Relaxed structures from a DFT study of an O vacancy near the interface of monoclinic HfO2(001) on amorphous SiO2

They can include metastable forms and reference structures, such as a clean host or a free molecule. Learned potentials proposed many of the starting structures, and made any amorphous part.

A periodic cell (Hf50O177Si39, charge +2), relaxed in r2SCAN:
266
Lattice="11.4649 0 0 0.1224 11.5557 0 0 0 26.6217" pbc="T T T"
O 10.49 1.834 0.123
O 0.519 4.074 0.071
O 2.911 8.625 0.149
O 7.944 8.82 0.105
O 3.455 11.321 0.095
O 1.173 6.725 0.238
O 6.191 4.146 0.301
O 2.805 2.3 0.515
O 9.633 5.324 0.496
O 7.476 0.246 0.625
O 0.612 9.311 0.552
Hf 5.704 11.403 0.657
O 5.468 6.989 0.801
Hf 3.557 6.764 1.017
Hf 10.012 9.014 0.986
Hf 0.793 2.231 1.226
Hf 7.787 4.489 1.254
Hf 9.141 0.782 1.413
Hf 4.751 3.18 1.36
Hf 0.134 5.578 1.587
Hf 2.432 10.104 1.574
Hf 6.836 7.996 1.68
O 1.212 0.316 1.793
O 8.329 2.684 1.83
O 3.64 4.871 1.78
O 5.859 9.733 1.891
O 10.642 7.352 2.019
O 5.494 1.451 2.349
O 10.15 10.69 2.424
O 7.767 6.17 2.475
O 0.928 3.774 2.552
O 3.312 8.358 2.612
O 10.831 1.748 2.747
O 8.628 8.676 2.74
O 6.315 4.027 2.827
O 1.707 6.272 2.817
O 3.872 10.968 2.807
O 3.564 2.841 3.241
O 10.323 5.107 3.228
O 8.154 0.555 3.3
O 1.261 9.736 3.292
O 5.92 7.592 3.521
Hf 0.225 -0.001 3.659
Hf 7.156 2.295 3.68
Hf 2.646 4.609 3.691
Hf 9.508 6.971 3.716
Hf 4.861 9.352 3.76
Hf 3.991 1.054 4.032
Hf 10.876 3.35 4.148
Hf 1.791 7.931 4.134
Hf 8.689 10.306 4.109
Hf 6.34 5.691 4.165
O 1.954 0.782 4.425
O 8.871 3.028 4.524
O 4.34 5.411 4.474
O 6.68 10.037 4.479
O 11.243 7.548 4.59
O 5.883 1.312 5.047
O 1.323 3.631 5.104
O 8.236 5.929 5.126
O 10.569 10.545 5.079
O 3.668 8.244 5.182
O 11.155 1.463 5.336
O 6.611 3.778 5.386
O 2.078 6.08 5.414
O 8.97 8.392 5.403
O 4.395 10.716 5.379
O 3.615 2.033 5.928
O 1.385 8.983 5.934
O 10.515 4.401 5.958
O 8.301 11.312 5.959
O 5.981 6.589 6.077
Hf 1.607 1.737 6.271
Hf 8.498 4.059 6.329
Hf 10.876 8.637 6.349
Hf 6.304 10.967 6.305
Hf 3.952 6.365 6.362
Hf 9.927 0.423 6.722
Hf 5.341 2.741 6.708
Hf 3.132 9.65 6.749
Hf 0.79 5.079 6.759
Hf 7.716 7.363 6.789
O 4.354 4.511 7.107
O 6.745 9.143 7.133
O 2.165 11.446 7.068
O 9.015 2.251 7.173
O 11.355 6.884 7.273
O 6.24 1.05 7.686
O 1.66 3.376 7.703
O 10.902 10.285 7.688
O 8.606 5.67 7.77
O 4.033 7.961 7.784
O 0.123 1.304 7.915
O 7.041 3.634 7.973
O 2.461 5.935 8.029
O 4.802 10.52 7.979
O 9.376 8.212 8.095
O 2.007 9.283 8.522
O 8.87 0.092 8.595
O 4.308 2.425 8.581
O 11.157 4.732 8.615
O 6.714 7.073 8.7
Hf 7.917 1.88 8.905
Hf 3.341 4.211 8.925
Hf 1.098 11.101 8.857
Hf 5.701 8.829 8.969
Hf 10.27 6.536 9.069
Hf 4.724 0.583 9.307
Hf 0.142 2.907 9.31
Hf 7.156 5.219 9.373
Hf 2.547 7.548 9.423
Hf 9.4 9.838 9.42
O 2.721 0.219 9.709
O 5.137 4.949 9.745
O 7.406 9.582 9.799
O 9.643 2.403 9.941
O 0.556 7.098 10.016
O 6.619 0.836 10.289
O 2.014 3.149 10.267
O 11.292 10.122 10.297
O 0.44 1.03 10.421
O 9.01 5.404 10.388
O 4.446 7.757 10.379
O 7.347 3.329 10.515
O 2.864 5.575 10.601
O 5.125 10.22 10.613
O 9.735 7.972 10.83
O 4.329 1.536 11.129
O 2.167 8.816 11.111
O 11.259 3.869 11.238
O 9.024 10.879 11.3
Hf 2.296 1.32 11.439
Hf 4.797 5.913 11.522
O 6.788 6.161 11.464
Hf 9.212 3.691 11.573
Hf 0.215 8.262 11.72
Hf 7.046 10.496 11.672
Hf 10.653 0.184 11.778
Hf 6.142 2.218 11.799
Hf 1.545 4.597 11.966
Hf 3.866 9.386 11.997
O 5.101 3.945 12.354
Hf 8.415 7.078 12.369
O 2.751 11.059 12.439
O 7.459 8.785 12.458
O 1.575 6.815 12.591
O 2.596 2.956 12.773
O 7.202 0.695 12.932
O 0.801 0.842 12.911
O 9.658 1.656 12.889
O 4.16 7.547 12.925
O 11.522 10.11 12.853
O 7.659 3.115 13.029
O 9.401 5.045 13.07
O 3.373 5.236 13.223
O 10.567 7.183 13.223
O 5.294 10.654 13.166
Si 4.008 3.399 13.482
Si 1.421 10.872 13.509
O 4.895 1.851 13.576
O 0.507 4.791 13.639
Si 2.869 6.748 13.566
Si 8.238 1.747 13.684
Si 10.662 5.657 13.9
O 2.172 9.267 13.868
Si 4.954 0.313 14.236
O 7.991 6.901 14.342
O 3.542 0.169 14.976
O 3.924 3.629 15.047
O 2.673 7.125 15.125
O 1.22 11.224 15.12
O 8.135 1.73 15.306
Si 2.051 8.61 15.367
O 6.01 0.341 15.452
O 10.517 5.52 15.532
O 0.523 8.411 15.841
Si 8.083 7.295 15.87
Si 2.573 11.179 16.013
O 9.358 8.316 16.123
Si 6.818 1.468 16.279
O 6.731 7.918 16.435
O 2.81 9.603 16.383
O 5.974 2.851 16.5
Si 4.549 3.647 16.516
O 4.616 5.22 16.89
O 8.455 6.083 16.94
Si 10.763 8.445 16.85
Si 9.966 5.572 17.026
O 2.453 0.467 17.343
O 3.457 2.961 17.471
O 4.432 7.805 17.547
O 7.151 0.842 17.73
O 11.012 6.871 17.692
Si 5.943 8.393 17.756
O 10.783 9.699 17.826
O 6.228 9.976 17.838
O 2.29 6.251 17.908
Si 3.938 6.295 17.893
O 10.131 4.377 18.081
Si 2.883 1.702 18.277
Si 0.946 6.503 18.75
Si 7.076 11.079 18.68
O 1.511 2.115 18.992
Si 10.214 10.528 19.131
O 8.602 10.627 19.063
O 10.862 0.396 19.225
O 6.433 7.761 19.174
O 4.046 1.221 19.254
O 4.538 5.915 19.345
O 0.488 5.235 19.603
O 1.05 7.838 19.584
Si 10.614 4.297 19.671
Si 0.355 1.508 19.942
O 6.179 11.306 20.011
Si 5.863 6.53 20.062
O 10.884 2.809 20.198
O 7.08 5.482 20.214
O 10.698 9.612 20.374
Si 4.847 0.7 20.548
O 1.878 10.086 20.512
O 9.557 4.957 20.675
Si 0.701 8.98 20.666
O 5.642 1.91 21.228
O 1.104 0.919 21.264
Si 8.115 5.068 21.395
O 3.696 0.041 21.516
O 5.342 6.931 21.544
Si 2.232 11.227 21.631
O 7.611 3.634 22
O 5.093 4.297 21.983
Si 6.102 3.057 22.245
O 0.682 8.4 22.163
O 8.176 6.234 22.536
Si 4.953 5.783 22.624
O 1.795 10.591 23.075
O 3.481 5.909 23.206
Si 0.83 9.317 23.495
O 5.964 2.395 23.726
O 5.982 5.859 23.866
Si 7.386 6.626 23.922
O 10.847 9.8 23.991
O 7.115 8.183 24.22
O 10.147 0.681 24.336
O 11.182 2.992 24.433
O 1.743 4.56 24.397
O 8.325 10.386 24.5
O 3.498 1.423 24.574
Si 3.218 5.143 24.62
O 1.413 8.387 24.661
Si 4.804 2.396 24.841
O 10.787 5.542 24.754
Si 9.846 10.745 24.82
O 4.201 3.882 24.915
Si 0.336 4.342 25.079
Si 11.08 1.613 25.22
O 8.212 6.033 25.18
Si 7.294 9.403 25.284
O 1.122 1.09 25.695
Si 9.715 6.237 25.741
O 5.965 10.198 25.701
O 3.433 6.151 25.803
Si 2.762 1.092 25.982
O 10.161 7.745 26.006
O 5.25 1.811 26.311
Si 1.411 8.207 26.254
O 9.998 10.759 26.442

A periodic cell (Hf50O177Si39), relaxed in r2SCAN:
266
Lattice="11.4649 0 0 0.1224 11.5557 0 0 0 26.6217" pbc="T T T"
O 10.476 1.85 0.124
O 0.522 4.087 0.065
O 2.87 8.639 0.102
O 7.927 8.841 0.133
O 3.434 11.323 0.101
O 1.149 6.743 0.202
O 6.148 4.159 0.309
O 2.775 2.298 0.518
O 9.636 5.311 0.541
O 0.581 9.319 0.508
O 7.446 0.26 0.639
Hf 5.674 11.411 0.683
O 5.436 7.016 0.797
Hf 3.522 6.779 0.981
Hf 9.99 9.024 0.987
Hf 0.772 2.24 1.23
Hf 7.752 4.499 1.252
Hf 9.118 0.792 1.418
Hf 4.718 3.189 1.375
Hf 0.125 5.594 1.587
Hf 2.398 10.1 1.559
Hf 6.813 7.998 1.696
O 1.184 0.319 1.79
O 8.301 2.694 1.824
O 3.606 4.889 1.766
O 5.845 9.741 1.907
O 10.628 7.366 2.019
O 5.467 1.455 2.363
O 10.125 10.697 2.421
O 7.744 6.174 2.477
O 0.908 3.783 2.552
O 3.286 8.368 2.589
O 8.608 8.679 2.749
O 10.809 1.755 2.752
O 6.291 4.032 2.833
O 1.688 6.286 2.814
O 3.844 10.972 2.802
O 3.539 2.852 3.244
O 10.327 5.126 3.246
O 8.138 0.566 3.31
O 1.232 9.737 3.28
O 5.891 7.593 3.526
Hf 0.204 0.007 3.665
Hf 7.135 2.304 3.696
Hf 2.62 4.621 3.7
Hf 9.491 6.979 3.727
Hf 4.833 9.36 3.767
Hf 3.969 1.058 4.043
Hf 1.77 7.941 4.141
Hf 8.663 10.309 4.12
Hf 10.855 3.36 4.162
Hf 6.318 5.694 4.184
O 1.932 0.785 4.426
O 8.848 3.051 4.515
O 4.319 5.404 4.484
O 6.653 10.037 4.482
O 11.226 7.561 4.585
O 5.864 1.315 5.052
O 1.306 3.638 5.106
O 8.218 5.932 5.131
O 10.546 10.553 5.074
O 3.647 8.247 5.184
O 11.137 1.468 5.342
O 6.591 3.779 5.397
O 2.058 6.085 5.416
O 8.95 8.39 5.405
O 4.372 10.723 5.381
O 3.593 2.039 5.926
O 1.364 8.988 5.932
O 10.496 4.384 5.978
O 8.279 11.289 5.971
O 5.959 6.585 6.085
Hf 1.585 1.737 6.29
Hf 6.279 10.953 6.327
Hf 8.473 4.059 6.356
Hf 3.927 6.359 6.384
Hf 10.852 8.632 6.362
Hf 9.904 0.421 6.736
Hf 5.32 2.734 6.731
Hf 0.773 5.079 6.785
Hf 7.698 7.355 6.814
Hf 3.108 9.65 6.771
O 8.959 2.231 7.141
O 4.352 4.514 7.13
O 6.713 9.127 7.139
O 2.147 11.448 7.072
O 11.323 6.877 7.26
O 6.215 1.036 7.688
O 1.644 3.366 7.709
O 10.886 10.277 7.685
O 8.583 5.66 7.783
O 4.018 7.952 7.801
O 0.101 1.299 7.923
O 7.016 3.629 7.997
O 2.45 5.926 8.033
O 4.78 10.508 7.986
O 9.352 8.207 8.082
O 1.995 9.283 8.523
O 8.867 0.096 8.602
O 4.282 2.409 8.579
O 11.164 4.744 8.631
O 6.692 7.055 8.723
Hf 7.899 1.877 8.921
Hf 1.07 11.099 8.882
Hf 3.33 4.206 8.957
Hf 5.677 8.815 9.005
Hf 10.241 6.537 9.095
Hf 4.709 0.57 9.334
Hf 0.128 2.91 9.338
Hf 7.122 5.209 9.437
Hf 9.392 9.825 9.432
Hf 2.543 7.548 9.461
O 2.696 0.212 9.718
O 5.11 4.902 9.814
O 7.391 9.585 9.776
O 9.62 2.478 9.863
O 0.551 7.121 9.974
O 6.609 0.818 10.29
O 2.018 3.135 10.284
O 11.281 10.11 10.286
O 8.988 5.4 10.4
O 4.453 7.718 10.427
O 0.392 1.018 10.451
O 7.329 3.296 10.545
O 2.842 5.569 10.604
O 5.103 10.2 10.615
O 9.726 7.962 10.788
O 4.324 1.54 11.133
O 2.182 8.835 11.106
O 11.257 3.852 11.247
O 9.034 10.838 11.303
Hf 2.275 1.312 11.448
O 6.746 6.082 11.524
Hf 9.213 3.66 11.607
Hf 4.744 5.876 11.617
Hf 0.192 8.248 11.714
Hf 7.056 10.457 11.682
Hf 6.156 2.179 11.831
Hf 10.661 0.113 11.867
Hf 1.547 4.591 12.016
Hf 3.86 9.369 12.053
O 5.056 3.859 12.44
Hf 8.403 7.026 12.438
O 7.429 8.721 12.405
O 1.526 6.83 12.523
O 2.859 11.115 12.5
O 9.671 1.73 12.788
O 2.576 2.915 12.813
O 0.219 10.073 12.788
O 7.253 0.679 12.91
O 0.824 0.828 12.915
O 4.093 7.552 13.006
O 7.639 3.081 13.057
O 9.39 4.997 13.088
O 5.404 10.57 13.138
O 3.3 5.285 13.228
O 10.529 7.138 13.169
Si 4.014 3.19 13.532
Si 1.52 10.894 13.55
O 4.818 1.667 13.633
O 0.487 4.806 13.64
Si 2.75 6.776 13.602
Si 8.294 1.72 13.687
O 2.228 9.314 13.916
Si 10.625 5.643 13.957
Si 5.058 0.132 14.301
O 8.069 6.9 14.384
O 3.943 3.602 15.044
O 2.289 7.113 15.11
O 1.48 11.411 15.12
O 3.961 11.206 15.185
O 8.244 1.769 15.305
Si 1.667 8.623 15.348
O 6.224 0.284 15.383
O 11.556 8.759 15.455
O 10.473 5.46 15.55
Si 10.277 9.989 15.622
Si 8.178 7.591 15.846
O 8.948 8.984 15.753
Si 2.683 10.997 16.132
Si 6.936 1.43 16.26
O 6.02 2.769 16.441
O 6.677 7.792 16.412
Si 4.618 3.593 16.5
O 2.459 9.435 16.517
O 4.777 5.151 16.866
O 8.851 6.672 17.034
Si 10.21 5.824 17.111
O 10.531 10.367 17.262
O 2.761 0.313 17.44
O 3.512 2.896 17.429
O 4.486 7.731 17.649
O 7.206 0.809 17.719
O 11.492 6.664 17.656
Si 6.004 8.334 17.76
O 6.267 9.926 17.81
Si 4.118 6.174 17.945
O 2.532 5.965 18.045
O 10.053 4.586 18.193
Si 2.94 1.67 18.289
Si 7.108 11.033 18.657
O 1.475 2.015 18.832
Si 1.153 6.362 18.78
Si 10.217 10.565 18.81
O 8.599 10.59 19.111
O 6.556 7.756 19.191
O 10.814 0.379 19.328
O 4.832 5.753 19.337
O 4.035 1.433 19.428
Si 10.681 4.348 19.702
O 0.63 5.144 19.715
O 1.406 7.66 19.69
O 10.859 9.384 19.743
Si 0.352 1.503 19.884
O 6.131 11.304 19.934
O 10.905 2.812 20.134
Si 6.055 6.502 20.076
O 7.295 5.507 20.31
Si 0.77 8.921 20.448
O 1.896 10.101 20.439
Si 4.875 0.704 20.585
O 9.73 4.928 20.883
O 1.181 0.965 21.199
O 5.764 1.802 21.359
Si 8.265 5.048 21.517
O 5.445 6.889 21.541
O 3.846 11.549 21.523
Si 2.239 11.226 21.563
O 5.161 4.243 21.98
O 0.507 8.538 22.016
O 7.687 3.621 22.099
Si 6.182 3.025 22.298
Si 5.002 5.739 22.589
O 8.256 6.197 22.69
O 1.764 10.601 23.013
O 3.515 5.87 23.147
Si 0.759 9.349 23.389
O 5.995 2.433 23.812
O 5.975 5.822 23.884
Si 7.37 6.595 24.001
O 10.807 9.842 23.979
O 7.092 8.157 24.28
O 10.094 0.713 24.353
O 11.211 2.992 24.43
O 1.702 4.661 24.376
O 8.284 10.39 24.512
O 3.496 1.421 24.585
Si 3.208 5.168 24.581
O 1.337 8.403 24.58
O 10.706 5.513 24.77
Si 9.807 10.767 24.818
Si 4.788 2.411 24.866
O 4.137 3.879 24.93
Si 0.319 4.362 25.075
Si 11.067 1.62 25.221
O 8.134 6.017 25.319
Si 7.267 9.405 25.309
O 1.103 1.075 25.69
O 5.938 10.2 25.728
O 3.437 6.191 25.755
Si 9.674 6.221 25.785
Si 2.741 1.091 25.982
O 10.12 7.735 26.014
Si 1.372 8.223 26.181
O 5.216 1.823 26.343
O 9.963 10.774 26.442

A periodic cell (Hf50O177Si39, charge +1, net moment 1 μB), relaxed in r2SCAN:
266
Lattice="11.4649 0 0 0.1224 11.5557 0 0 0 26.6217" pbc="T T T"
O 10.473 1.84 0.103
O 0.519 4.074 0.051
O 2.882 8.626 0.098
O 7.937 8.852 0.129
O 3.439 11.313 0.093
O 1.161 6.723 0.211
O 6.134 4.148 0.29
O 2.777 2.29 0.504
O 9.643 5.297 0.546
O 0.591 9.303 0.505
O 7.453 0.262 0.612
Hf 5.681 11.412 0.66
O 5.457 7.006 0.777
Hf 3.545 6.771 0.97
Hf 9.998 9.017 0.979
Hf 0.771 2.231 1.212
Hf 7.74 4.498 1.229
Hf 9.12 0.791 1.399
Hf 4.71 3.179 1.353
Hf 2.403 10.092 1.548
Hf 0.127 5.58 1.581
Hf 6.821 8.001 1.684
O 1.186 0.311 1.779
O 8.299 2.695 1.809
O 3.608 4.884 1.761
O 5.844 9.741 1.892
O 10.635 7.36 2.017
O 5.467 1.451 2.342
O 10.125 10.695 2.409
O 0.91 3.772 2.539
O 7.746 6.17 2.464
O 3.288 8.359 2.581
O 10.808 1.75 2.735
O 8.613 8.673 2.744
O 6.29 4.032 2.816
O 1.682 6.275 2.821
O 3.841 10.965 2.798
O 3.538 2.845 3.231
O 10.328 5.12 3.243
O 8.132 0.56 3.289
O 1.232 9.73 3.271
O 5.89 7.59 3.509
Hf 0.204 0 3.647
Hf 7.135 2.302 3.672
Hf 2.624 4.615 3.687
Hf 9.496 6.971 3.716
Hf 4.834 9.355 3.751
Hf 3.969 1.054 4.025
Hf 10.857 3.353 4.143
Hf 1.769 7.934 4.127
Hf 8.666 10.31 4.103
Hf 6.32 5.692 4.163
O 1.932 0.781 4.415
O 8.849 3.037 4.509
O 4.32 5.404 4.474
O 6.656 10.03 4.474
O 11.227 7.55 4.59
O 5.862 1.314 5.035
O 1.304 3.633 5.094
O 8.216 5.929 5.118
O 10.546 10.547 5.064
O 3.646 8.244 5.171
O 11.134 1.463 5.326
O 6.59 3.779 5.38
O 2.061 6.082 5.416
O 8.954 8.389 5.408
O 4.375 10.716 5.373
O 3.593 2.036 5.916
O 1.365 8.986 5.926
O 8.278 11.306 5.949
O 10.496 4.389 5.962
O 5.961 6.595 6.068
Hf 1.584 1.736 6.266
Hf 8.476 4.057 6.331
Hf 6.283 10.958 6.306
Hf 3.931 6.362 6.367
Hf 10.857 8.632 6.354
Hf 9.905 0.419 6.716
Hf 5.319 2.738 6.707
Hf 0.771 5.079 6.764
Hf 7.696 7.359 6.795
Hf 3.112 9.645 6.751
O 4.345 4.515 7.114
O 6.727 9.141 7.14
O 2.149 11.444 7.059
O 8.979 2.238 7.152
O 11.336 6.883 7.275
O 6.215 1.043 7.675
O 1.642 3.371 7.695
O 10.884 10.281 7.677
O 8.581 5.667 7.762
O 4.013 7.956 7.785
O 0.101 1.3 7.901
O 7.02 3.63 7.973
O 2.444 5.929 8.037
O 4.781 10.511 7.977
O 9.355 8.203 8.105
O 1.989 9.278 8.521
O 8.847 0.081 8.587
O 4.287 2.419 8.571
O 11.147 4.736 8.613
O 6.685 7.062 8.701
Hf 7.894 1.873 8.904
Hf 3.33 4.212 8.939
Hf 1.077 11.098 8.852
Hf 5.674 8.821 8.982
Hf 10.249 6.531 9.088
Hf 4.706 0.577 9.309
Hf 0.128 2.907 9.306
Hf 7.133 5.213 9.387
Hf 2.523 7.545 9.446
Hf 9.376 9.831 9.428
O 2.702 0.214 9.701
O 5.117 4.934 9.774
O 7.383 9.563 9.806
O 9.626 2.409 9.901
O 0.537 7.094 10.026
O 6.598 0.828 10.281
O 2.004 3.147 10.26
O 11.269 10.126 10.284
O 0.422 1.028 10.404
O 8.992 5.379 10.363
O 4.426 7.745 10.4
O 7.326 3.312 10.516
O 2.849 5.572 10.613
O 5.097 10.208 10.617
O 9.725 7.954 10.854
O 4.311 1.542 11.117
O 2.141 8.815 11.122
O 11.247 3.851 11.228
O 9.006 10.861 11.3
Hf 2.278 1.322 11.43
O 6.769 6.141 11.492
Hf 9.197 3.669 11.569
Hf 4.774 5.904 11.563
Hf 7.026 10.472 11.684
Hf 10.646 0.162 11.763
Hf 6.124 2.205 11.806
Hf 0.186 8.233 11.761
Hf 1.525 4.592 11.985
Hf 3.838 9.377 12.025
O 5.076 3.928 12.384
Hf 8.401 7.059 12.44
O 2.759 11.082 12.445
O 7.437 8.769 12.477
O 1.549 6.803 12.585
O 9.643 1.665 12.831
O 2.58 2.944 12.778
O 11.524 10.11 12.848
O 7.2 0.684 12.912
O 0.781 0.843 12.884
O 7.636 3.099 13.032
O 9.38 5.018 13.043
O 4.114 7.54 12.965
O 5.299 10.631 13.157
O 3.339 5.236 13.256
O 10.549 7.134 13.252
Si 3.99 3.359 13.507
Si 1.424 10.888 13.512
O 4.867 1.807 13.58
O 0.481 4.773 13.634
Si 2.814 6.744 13.606
Si 8.242 1.731 13.666
O 2.173 9.298 13.871
Si 10.614 5.595 13.955
Si 4.971 0.271 14.253
O 8.044 6.874 14.397
O 3.603 0.07 15.04
O 3.907 3.59 15.069
O 2.506 7.14 15.141
O 1.258 11.304 15.102
O 8.19 1.688 15.282
O 6.076 0.3 15.419
Si 1.9 8.642 15.371
O 10.408 5.301 15.535
O 0.333 8.625 15.692
O 9.186 8.767 15.831
Si 8.198 7.457 15.883
Si 2.571 11.165 16.05
Si 6.872 1.428 16.256
O 6.025 2.809 16.429
O 2.692 9.578 16.427
Si 4.616 3.623 16.507
O 6.753 7.844 16.46
Si 10.552 8.928 16.717
O 4.783 5.189 16.847
O 8.806 6.46 17.047
Si 10.182 5.61 17.115
O 2.488 0.488 17.36
O 10.63 10.418 17.392
O 3.555 2.955 17.51
O 11.502 6.444 17.582
O 4.523 7.756 17.649
O 7.172 0.833 17.721
Si 6.035 8.364 17.797
O 6.308 9.954 17.84
Si 4.144 6.198 17.951
O 2.556 6.001 18.076
Si 2.917 1.719 18.307
O 10.066 4.434 18.259
Si 7.122 11.077 18.689
Si 1.14 6.328 18.768
O 1.548 2.156 19.012
Si 10.254 10.689 18.962
O 8.636 10.696 19.135
O 6.575 7.787 19.225
O 4.047 1.224 19.318
O 4.863 5.775 19.333
O 10.872 0.504 19.361
O 1.274 7.716 19.565
Si 10.698 4.337 19.793
O 0.634 5.16 19.762
O 10.848 9.52 19.917
Si 0.422 1.572 20.019
O 6.194 11.294 20.002
Si 6.066 6.527 20.102
O 10.961 2.847 20.341
O 7.306 5.536 20.329
Si 0.781 8.932 20.486
O 1.943 10.077 20.468
Si 4.884 0.68 20.576
O 9.726 4.97 20.916
O 1.22 0.93 21.291
O 5.705 1.876 21.267
Si 8.257 5.059 21.545
O 5.438 6.919 21.554
Si 2.288 11.188 21.613
O 3.885 11.541 21.554
O 5.155 4.282 21.968
O 0.575 8.472 22.031
O 7.672 3.619 22.083
Si 6.155 3.044 22.264
Si 4.99 5.766 22.6
O 8.245 6.187 22.73
O 1.815 10.539 23.046
O 3.498 5.89 23.142
Si 0.791 9.299 23.407
O 5.961 2.407 23.757
O 5.954 5.828 23.902
Si 7.353 6.587 24.035
O 10.832 9.812 23.96
O 10.118 0.686 24.326
O 7.089 8.151 24.291
O 11.217 2.976 24.412
O 1.683 4.673 24.359
O 8.307 10.371 24.492
O 3.48 1.401 24.565
Si 3.193 5.164 24.567
O 1.346 8.346 24.591
Si 4.77 2.396 24.832
O 10.68 5.491 24.762
Si 9.831 10.742 24.8
O 4.119 3.864 24.886
Si 0.307 4.35 25.062
Si 11.072 1.604 25.203
Si 7.28 9.408 25.302
O 8.113 6.006 25.356
O 1.103 1.062 25.687
O 5.949 10.206 25.708
O 3.441 6.168 25.753
Si 9.667 6.206 25.791
Si 2.741 1.077 25.971
O 10.12 7.718 26.013
Si 1.384 8.199 26.192
O 5.209 1.816 26.31
O 9.982 10.758 26.424
